Relaxed surfaces of Ca3O2CNMgAl (R3m)

Miller indices refer to the conventional cell with roughly a = 3.4 Å, c = 35.0 Å. A slab's termination, or an adsorbate's site, needn't be the most stable one. Unless it was free, the lattice is the bulk crystal's, which may come from another functional.

A (10-17) slab (4 Al, 4 C, 12 Ca, 4 Mg, 4 N and 8 O atoms), relaxed in r2SCAN with the first 16 atoms held:
36
Lattice="3.4508 0 0 -1.7254 13.6194 0 0 0 24.4707" pbc="T T F"
N 0 8.337 10.663
Ca 1.725 10.278 10.666
O 0 11.93 10.84
Ca 0 0.029 10.976
O 1.725 1.686 11.148
C 1.725 5.447 11.226
Ca 0 3.404 11.283
Al 0 6.384 11.827
Mg 0 8.904 12.644
N 1.725 9.867 13.23
Ca 0 11.808 13.233
O 1.725 13.46 13.407
Ca 1.725 1.559 13.543
O 0 3.216 13.715
C 0 6.977 13.793
Ca 1.725 4.934 13.85
Mg 0 5.743 7.53
N 1.725 6.771 8.056
Ca 0 8.748 8.095
O 1.725 10.374 8.36
Ca 0 12.147 8.474
Ca 1.725 1.915 8.624
O 0 0.115 8.654
C 0 3.898 8.757
Al 1.725 4.794 9.275
Mg 1.725 7.346 10.049
Al 1.725 7.921 14.371
Mg 1.725 10.506 15.146
O 1.725 1.335 15.917
N 0 11.296 15.861
Ca 1.725 13.337 15.894
Ca 0 3.058 16.039
O 1.725 4.752 16.204
Ca 0 6.404 16.412
C 1.725 8.558 16.366
Al 0 9.496 16.653

A (11-20) slab (6 Al, 6 C, 18 Ca, 6 Mg, 6 N and 12 O atoms), relaxed in r2SCAN:
54
Lattice="5.9769 0 0 1.9923 11.6989 0 0 0 23.6469" pbc="T T F"
Ca 3.828 2.793 7.528
Mg 5.847 6.662 7.454
C 5.954 4.495 7.614
Ca 4.158 9.171 7.583
Ca 5.984 0.088 7.66
O 1.985 1.343 7.743
N 1.891 7.082 7.655
O 6.059 10.396 7.695
Al 1.787 5.223 7.835
N 4.98 7.62 9.113
Ca 7.036 8.93 9.063
O 3.009 10.341 9.139
Ca 3.031 0.043 9.228
O 4.964 1.412 9.169
Ca 1.004 2.725 9.19
C 3.018 4.521 9.252
Al 4.997 4.838 9.266
Mg 3.12 6.83 9.26
Mg 5.974 6.828 10.838
Ca 5.975 0.008 10.973
O 1.983 1.361 11.032
Ca 3.935 2.741 11.022
C 5.98 4.569 10.979
Al 1.994 5.123 10.989
N 2.033 7.236 11.004
Ca 4.032 9.021 10.989
O 6.002 10.332 11.039
O 4.972 1.361 12.615
Ca 0.947 2.741 12.625
N 5.021 7.236 12.643
O 3.013 10.332 12.607
Ca 2.987 0.008 12.674
C 2.991 4.569 12.668
Al 4.982 5.123 12.658
Ca 7.021 9.021 12.658
Mg 2.986 6.828 12.809
Ca 0.043 0.043 14.419
C 6.006 4.521 14.395
Al 2.008 4.838 14.381
Mg 6.108 6.83 14.387
O 1.976 1.412 14.478
Ca 3.993 2.725 14.457
N 1.992 7.62 14.534
O 5.997 10.341 14.508
Ca 4.047 8.93 14.584
Al 4.775 5.223 15.812
O 4.973 1.343 15.904
Ca 2.996 0.088 15.987
C 2.966 4.495 16.033
N 4.879 7.082 15.992
O 3.071 10.396 15.952
Ca 0.839 2.793 16.119
Ca 7.147 9.171 16.064
Mg 2.858 6.662 16.193

A (0001) slab (1 Al, 1 C, 3 Ca, 1 Mg, 1 N and 2 O atoms), relaxed in r2SCAN with the first 3 atoms held:
9
Lattice="3.4508 0 0 -1.7254 2.9884 0 0 0 24.9729" pbc="T T F"
O 0 0 11.033
Ca 0 1.992 12.44
O 1.725 0.996 13.774
Mg 0 0 7.448
N 0 1.992 8.064
Ca 1.725 0.996 9.673
Ca 0 0 15.152
C 0 1.992 16.994
Al 1.725 0.996 17.408

A (1 0 -1 10) slab (5 Al, 5 C, 15 Ca, 5 Mg, 5 N and 10 O atoms), relaxed in r2SCAN with the first 11 atoms held:
45
Lattice="3.4508 0 0 0 15.3654 0 0 0 25.359" pbc="T T F"
N 1.725 10.102 11.023
C 0 7.347 12.061
Ca 1.725 5.342 12.459
Al 1.725 8.371 12.497
O 0 3.625 12.613
Ca 1.725 1.963 12.72
O 0 0.246 12.873
Mg 1.725 10.992 12.882
Ca 1.725 13.953 12.977
N 0 12.039 13.298
C 1.725 9.284 14.336
Ca 1.725 1.434 7.743
C 0 3.315 7.752
Al 1.725 4.264 8.007
Ca 1.725 13.494 8.249
O 0 15.036 8.15
Mg 1.725 7.184 8.282
Ca 1.725 10.15 8.441
O 0 11.739 8.429
N 0 8.195 8.716
C 1.725 5.486 9.712
Ca 0 3.331 10.218
Al 0 6.435 10.172
Ca 0 0.066 10.429
O 1.725 1.663 10.41
Mg 0 9.057 10.594
Ca 0 12.036 10.71
O 1.725 13.655 10.659
Ca 0 7.211 14.706
Al 0 10.244 14.761
O 1.725 5.566 14.855
Ca 0 3.867 14.995
O 1.725 2.181 15.124
Mg 0 12.937 15.159
Ca 0 0.63 15.34
N 1.725 13.735 15.875
C 0 11.11 16.638
Al 1.725 12.023 16.779
O 0 7.466 17.049
Ca 1.725 9.031 17.025
Ca 1.725 5.748 17.201
O 0 4.175 17.311
Ca 1.725 2.483 17.625
Mg 1.725 14.998 17.629
N 0 0.744 17.652
